Relaxed surfaces of RhCoSi (Pnma)

Miller indices refer to the conventional cell with roughly a = 5.3 Å, b = 3.8 Å, c = 7.1 Å. A slab's termination, or an adsorbate's site, needn't be the most stable one. Unless it was free, the lattice is the bulk crystal's, which may come from another functional.

A (101) slab (12 Co, 12 Rh and 12 Si atoms, net moment 17.1 μB), relaxed in r2SCAN:
36
Lattice="3.6829 0 0 0 8.9247 0 0 0 26.316" pbc="T T F"
Si 0.921 6.813 7.273
Rh 2.762 8.643 7.402
Rh 0.921 4.483 7.657
Co 2.762 2.476 7.751
Si 0.921 1.093 7.991
Co 2.762 6.31 8.458
Si 2.762 4.202 9.233
Co 0.921 7.991 9.207
Co 0.921 2.773 9.604
Rh 2.762 0.879 10.07
Rh 0.921 5.47 10.32
Si 2.762 7.369 10.412
Si 0.921 1.59 11.557
Rh 2.762 3.455 11.574
Rh 0.921 8.114 11.876
Co 2.762 6.082 12.268
Si 0.921 4.762 12.622
Co 2.762 1.001 12.79
Co 0.921 2.676 13.526
Si 2.762 7.839 13.694
Co 0.921 6.52 14.048
Rh 2.762 4.488 14.44
Rh 0.921 0.222 14.742
Si 2.762 2.087 14.759
Si 0.921 5.232 15.904
Rh 2.762 7.131 15.996
Rh 0.921 2.798 16.246
Co 2.762 0.904 16.712
Co 2.762 4.611 17.109
Si 0.921 8.4 17.083
Co 0.921 6.292 17.858
Si 2.762 2.584 18.325
Co 0.921 1.201 18.565
Rh 2.762 8.119 18.659
Rh 0.921 3.959 18.914
Si 2.762 5.788 19.043
